Relaxed surfaces of ThCa3Sc8O16 (Pmn21)

Miller indices refer to the conventional cell with roughly a = 6.3 Å, b = 11.2 Å, c = 9.5 Å. A slab's termination, or an adsorbate's site, needn't be the most stable one. Unless it was free, the lattice is the bulk crystal's, which may come from another functional.

A (010) slab (6 Ca, 32 O, 16 Sc and 2 Th atoms), relaxed in r2SCAN:
56
Lattice="6.2985 0 0 0 9.5001 0 0 0 26.0508" pbc="T T F"
O 1.562 4.678 8.069
O 4.736 4.678 8.069
Ca 1.57 2.527 8.676
Ca 4.728 2.527 8.676
O 0 7.535 8.715
Sc 3.149 5.413 8.948
O 3.149 7.506 8.939
Sc 0 5.478 8.991
Sc 1.563 8.772 9
Sc 4.736 8.772 9
O 0 0.816 9.197
O 3.149 0.816 9.215
O 0 3.465 10.176
O 3.149 3.473 10.159
O 1.563 5.886 10.645
O 4.736 5.886 10.645
O 1.557 8.836 11.022
O 4.741 8.836 11.022
Sc 0 0.823 11.402
Sc 3.149 0.87 11.426
Sc 1.571 4.009 11.525
Sc 4.728 4.009 11.525
Th 3.149 7.146 11.813
Ca 0 7.212 11.872
O 1.588 2.055 12.344
O 4.71 2.055 12.344
O 3.149 4.665 12.728
O 0 4.442 12.839
O 3.149 9.192 13.212
O 0 9.415 13.323
O 1.561 6.805 13.707
O 4.738 6.805 13.707
Th 0 2.396 14.238
Ca 3.149 2.462 14.179
Sc 1.579 8.759 14.525
Sc 4.72 8.759 14.525
Sc 0 5.62 14.625
Sc 3.149 5.573 14.648
O 1.592 4.086 15.029
O 4.706 4.086 15.029
O 1.587 1.136 15.406
O 4.712 1.136 15.406
O 0 8.223 15.892
O 3.149 8.215 15.875
O 0 5.566 16.836
O 3.149 5.566 16.854
Sc 0 0.663 17.103
Sc 3.149 0.728 17.06
O 0 2.756 17.112
Sc 1.587 4.022 17.051
Sc 4.712 4.022 17.051
O 3.149 2.785 17.336
Ca 1.579 7.277 17.375
Ca 4.719 7.277 17.375
O 1.587 9.428 17.982
O 4.711 9.428 17.982

A (010) slab (6 Ca, 32 O, 16 Sc and 2 Th atoms), relaxed in r2SCAN:
56
Lattice="6.2985 0 0 0 9.5001 0 0 0 26.1621" pbc="T T F"
O 3.149 0.001 8.116
O 0 0.098 8.127
Ca 3.149 2.144 8.594
Th 0 2.241 8.667
O 1.602 6.704 8.742
O 4.696 6.704 8.742
Sc 3.149 5.469 9.049
Sc 0 5.597 9.134
Sc 1.608 8.723 9.082
Sc 4.691 8.723 9.082
O 1.507 3.932 9.287
O 4.791 3.932 9.287
O 1.547 1.257 10.137
O 4.752 1.257 10.137
O 0 8.356 10.655
O 3.149 8.383 10.653
O 3.149 5.4 11.064
O 0 5.451 11.118
Sc 1.572 4.009 11.539
Sc 4.727 4.009 11.539
Sc 0 0.701 11.615
Sc 3.149 0.748 11.565
Ca 1.58 7.143 11.94
Ca 4.718 7.143 11.94
O 0 2.751 12.286
O 3.149 2.766 12.254
O 1.586 0.227 12.801
O 4.712 0.227 12.801
O 1.563 4.977 13.361
O 4.735 4.977 13.361
O 0 7.516 13.908
O 3.149 7.501 13.876
Ca 1.569 2.393 14.222
Ca 4.729 2.393 14.222
Sc 3.149 5.451 14.548
Sc 0 5.498 14.597
Sc 1.578 8.759 14.623
Sc 4.721 8.759 14.623
O 3.149 0.701 15.044
O 0 0.65 15.098
O 0 3.633 15.509
O 3.149 3.606 15.507
O 1.602 6.007 16.025
O 4.696 6.007 16.025
O 1.642 8.682 16.875
O 4.657 8.682 16.875
Sc 3.149 0.847 17.028
Sc 0 0.719 17.113
Sc 1.542 3.973 17.08
Sc 4.757 3.973 17.08
O 1.547 1.954 17.42
O 4.751 1.954 17.42
Th 3.149 6.992 17.495
Ca 0 6.894 17.568
O 0 4.751 18.046
O 3.149 4.848 18.035

A (001) slab (12 Ca, 64 O, 32 Sc and 4 Th atoms), relaxed in r2SCAN with the first 64 atoms held:
112
Lattice="6.2985 0 0 0 11.1894 0 0 0 34.5513" pbc="T T F"
O 1.59 6.405 12.163
O 4.709 6.405 12.163
Th 0 4.539 12.491
Ca 3.149 4.512 12.473
Ca 1.574 10.124 12.56
Ca 4.725 10.124 12.56
O 0 0.892 12.889
O 3.149 0.877 12.895
O 0 8.65 13.717
O 3.149 8.655 13.701
O 1.574 3.635 14.092
O 4.724 3.635 14.092
Sc 1.579 7.239 14.114
Sc 4.72 7.239 14.114
Sc 1.579 1.52 14.229
Sc 4.719 1.52 14.229
O 0 5.918 14.59
O 3.149 6.015 14.806
O 1.563 10.81 15.065
O 4.735 10.81 15.065
Sc 0 4.009 15.644
Sc 3.149 3.998 15.557
Sc 3.149 9.631 15.63
O 0 1.942 15.66
O 3.149 1.919 15.667
Sc 0 9.59 15.654
O 1.584 8.118 16.052
O 4.714 8.118 16.052
O 1.56 4.784 16.913
O 4.739 4.784 16.913
Ca 0 6.677 17.223
Th 3.149 6.65 17.241
Ca 1.575 1.066 17.31
Ca 4.723 1.066 17.31
O 0 10.313 17.645
O 3.149 10.297 17.639
O 0 2.534 18.451
O 3.149 2.539 18.467
O 1.575 7.555 18.842
O 4.723 7.555 18.842
Sc 1.57 3.95 18.865
Sc 4.728 3.95 18.865
Sc 1.57 9.67 18.979
Sc 4.728 9.67 18.979
O 3.149 5.271 19.34
O 0 5.174 19.556
O 1.586 0.379 19.815
O 4.713 0.379 19.815
Sc 0 7.191 20.307
Sc 0 1.558 20.38
Sc 3.149 1.6 20.404
Sc 3.149 7.18 20.394
O 3.149 9.248 20.41
O 0 9.27 20.417
O 1.565 3.071 20.802
O 4.733 3.071 20.802
O 1.59 6.405 21.663
O 4.709 6.405 21.663
Th 0 4.539 21.991
Ca 3.149 4.512 21.973
Ca 1.574 10.124 22.06
Ca 4.725 10.124 22.06
O 0 0.892 22.389
O 3.149 0.877 22.395
Ca 1.576 0.958 7.987
Ca 4.722 0.958 7.987
O 0 10.518 8.346
O 3.149 10.505 8.331
O 0 2.497 8.953
O 3.149 2.508 8.964
Sc 1.591 3.932 9.446
Sc 4.708 3.932 9.446
O 1.574 7.601 9.454
O 4.724 7.601 9.454
Sc 1.585 9.632 9.462
Sc 4.714 9.632 9.462
O 3.149 5.072 10.015
O 0 5.058 10.12
O 1.592 0.385 10.44
O 4.706 0.385 10.44
Sc 3.149 7.136 10.612
Sc 0 7.204 10.591
Sc 0 1.499 10.893
Sc 3.149 1.546 10.938
O 3.149 9.237 10.937
O 0 9.259 10.943
O 1.552 3.061 11.314
O 4.746 3.061 11.314
O 0 8.622 23.228
O 3.149 8.633 23.202
O 1.569 3.681 23.577
O 4.729 3.681 23.577
Sc 1.584 7.189 23.605
Sc 4.715 7.189 23.605
Sc 1.568 1.491 23.891
Sc 4.731 1.491 23.891
O 0 5.919 24.016
O 3.149 6.014 24.211
O 1.552 10.68 24.5
O 4.747 10.68 24.5
O 3.149 2.002 25.05
Sc 3.149 3.976 25.032
Sc 3.149 9.583 25.044
O 0 2.05 25.064
Sc 0 9.529 25.064
Sc 0 4.037 25.168
O 1.612 8.049 25.562
O 4.687 8.049 25.562
O 1.616 4.947 26.265
O 4.683 4.947 26.265
Ca 0 6.648 26.74
Th 3.149 6.592 26.706

A (011) slab (12 Ca, 64 O, 32 Sc and 4 Th atoms), relaxed in r2SCAN with the first 44 atoms held:
112
Lattice="6.2985 0 0 0 14.6783 0 0 0 30.0306" pbc="T T F"
Sc 1.57 6.946 12.362
Sc 4.728 6.946 12.362
O 1.574 13.861 12.542
O 4.724 13.861 12.542
Ca 0 3.529 12.96
Th 3.149 3.52 12.991
Sc 3.149 0.408 13.424
O 0 10.992 13.4
O 3.149 10.984 13.415
Sc 0 0.473 13.484
O 1.575 5.245 13.626
O 4.723 5.245 13.626
O 0 7.573 13.717
O 3.149 7.551 13.726
O 1.56 1.885 13.949
O 4.739 1.885 13.949
Sc 1.579 12.337 14.016
Sc 4.719 12.337 14.016
Ca 1.574 9.286 14.417
Ca 4.725 9.286 14.417
O 0 13.585 14.833
O 3.149 13.573 14.854
Sc 0 5.917 14.979
Sc 3.149 5.965 15.052
O 3.149 3.827 15.484
O 0 3.893 15.712
O 1.563 11.431 15.882
O 4.735 11.431 15.882
Sc 1.57 2.512 15.977
Sc 4.728 2.512 15.977
O 3.149 8.905 16.237
O 0 8.912 16.252
O 1.59 6.195 16.521
O 4.709 6.195 16.521
O 0 1.165 16.577
O 3.149 1.179 16.586
Ca 1.575 13.986 16.658
Ca 4.723 13.986 16.658
Sc 0 10.882 17.121
Sc 3.149 10.898 17.076
Sc 1.579 8.094 17.468
Sc 4.72 8.094 17.468
Th 0 4.985 17.979
Ca 3.149 4.953 17.982
Sc 3.149 14.291 8.14
O 3.149 12.321 8.353
O 0 12.272 8.565
Sc 1.562 11.048 8.781
Sc 4.737 11.048 8.781
O 1.572 5.674 8.861
O 4.726 5.674 8.861
O 3.149 2.752 9.126
O 0 2.831 9.226
O 0 9.591 9.264
O 3.149 9.604 9.302
O 1.718 14.672 9.446
O 4.581 14.672 9.446
Ca 1.575 7.777 9.517
Ca 4.723 7.777 9.517
Sc 0 4.806 9.727
Sc 3.149 4.781 9.653
Sc 1.583 2.044 10.182
Sc 4.715 2.044 10.182
Th 0 13.636 10.549
O 1.578 11.579 10.76
O 4.72 11.579 10.76
Ca 3.149 13.404 10.916
O 3.149 6.647 11.014
O 0 6.671 11.004
O 1.614 3.908 11.219
O 4.684 3.908 11.219
Sc 3.149 10.201 11.444
O 0 1.213 11.467
Sc 0 10.218 11.462
O 3.149 1.506 11.643
O 1.573 8.967 11.805
O 4.725 8.967 11.805
O 3.149 12.848 17.941
O 1.566 3.1 18.029
O 4.733 3.1 18.029
O 0 12.646 18.167
O 1.587 10.009 18.398
O 4.711 10.009 18.398
O 0 7.357 18.648
Sc 0 1.634 18.671
Sc 3.149 1.655 18.67
O 3.149 7.514 18.699
O 1.565 0.403 18.991
O 4.734 0.403 18.991
Sc 1.702 12.842 19.581
Sc 4.596 12.842 19.581
O 1.563 5.328 19.763
O 4.736 5.328 19.763
Ca 0 9.534 20.119
Th 3.149 9.757 20.37
Sc 3.149 6.597 20.642
O 0 2.404 20.702
O 3.149 2.373 20.755
Sc 0 6.641 20.774
O 3.149 13.741 20.805
O 0 13.608 20.882
O 1.582 7.981 21.025
O 4.716 7.981 21.025
O 1.424 11.164 21.052
O 4.875 11.164 21.052
Sc 1.576 3.904 21.24
Sc 4.723 3.904 21.24
Ca 1.586 0.598 21.386
Ca 4.713 0.598 21.386
O 0 4.957 21.93
O 3.149 4.955 21.902
Sc 0 12.087 22.068

A (110) slab (12 Ca, 64 O, 32 Sc and 4 Th atoms), relaxed in r2SCAN:
112
Lattice="9.5001 0 0 0 12.8403 0 0 0 27.459" pbc="T T F"
O 0.39 1.922 8.14
Ca 2.425 2.875 8.34
O 1.033 4.668 8.276
Ca 6.297 7.018 8.317
O 8.363 11.99 8.62
Sc 0.414 6.439 8.758
Sc 0.628 0.117 8.911
O 6.881 9.126 8.887
Sc 9.055 3.461 9.018
Sc 8.615 10.1 9.09
O 2.636 0.731 9.383
O 3.987 10.442 9.439
O 4.438 7.665 9.501
O 1.166 10.88 9.603
O 0.066 8.3 9.831
O 5.898 5.143 9.862
Th 2.392 8.954 9.913
O 7.527 2.536 10.212
Sc 5.514 3.001 10.249
O 8.806 5.4 10.178
Sc 3.951 5.815 10.236
Sc 3.906 12.289 10.237
Sc 5.56 9.362 10.316
Ca 7.227 12.762 10.391
O 0.768 3.164 10.716
O 2.043 6.484 10.712
O 0.083 0.406 10.846
O 3.611 3.762 10.853
O 5.071 1.112 10.985
O 8.328 10.552 11.154
O 5.563 11.184 11.418
Ca 2.408 1.77 11.47
Sc 0.832 5.037 11.573
O 6.768 7.932 11.584
Sc 0.732 11.444 11.614
Th 7.13 5.539 11.713
Sc 8.81 2.121 11.796
Sc 8.806 8.584 11.757
O 2.766 12.088 11.95
O 3.964 8.896 11.953
O 4.611 6.071 12.163
O 1.207 9.386 12.219
O 5.947 3.514 12.465
O 9.271 6.711 12.547
O 7.522 0.771 12.835
O 8.722 3.978 12.806
Sc 4.008 4.217 12.921
Ca 2.309 7.412 12.883
Sc 4.125 10.754 12.935
Sc 5.524 1.372 13.043
Sc 5.368 7.822 13.123
Ca 7.209 11.104 13.184
O 0.765 1.677 13.347
O 2.011 4.89 13.357
O 3.657 2.21 13.544
O 0.183 11.689 13.573
O 8.408 9.086 13.915
O 4.933 12.447 13.886
O 6.761 6.405 14.102
O 5.515 9.619 14.112
Ca 2.459 0.192 14.275
Sc 0.618 3.474 14.336
Sc 0.774 9.923 14.416
Sc 8.875 0.541 14.524
Sc 8.758 7.078 14.538
Ca 7.059 3.884 14.576
O 2.772 10.524 14.624
O 3.972 7.318 14.653
O 4.521 4.584 14.912
O 1.197 7.781 14.994
O 5.957 1.91 15.24
O 9.361 5.224 15.296
O 8.714 2.399 15.506
O 7.516 12.047 15.509
Sc 4.056 2.712 15.702
Th 2.38 5.757 15.746
Sc 4.06 9.175 15.663
Sc 5.482 12.692 15.845
O 2.018 3.364 15.875
Sc 5.582 6.259 15.886
O 0.813 0.111 16.041
Ca 7.158 9.525 15.989
O 3.578 0.743 16.305
O 0.321 10.183 16.474
O 8.361 7.533 16.606
O 4.833 10.89 16.613
O 6.793 4.811 16.747
O 5.518 8.132 16.743
Sc 0.81 1.933 17.143
Ca 2.477 11.374 17.068
Sc 8.701 5.481 17.223
Sc 0.764 8.294 17.21
O 2.777 8.76 17.247
Sc 8.656 11.847 17.222
O 4.056 5.895 17.281
Th 7.142 2.342 17.546
O 4.816 2.996 17.628
O 1.148 6.152 17.597
O 5.916 0.415 17.856
O 8.737 0.853 18.02
O 9.188 3.63 17.958
O 7.386 10.565 18.076
Sc 3.865 1.195 18.369
Sc 4.305 7.834 18.441
Sc 5.378 11.178 18.548
O 2.131 2.17 18.572
Sc 5.164 4.857 18.701
O 3.613 12.146 18.839
Ca 1.547 4.278 19.142
Ca 7.176 8.42 19.119
O 5.783 6.628 19.183
O 5.14 9.374 19.319
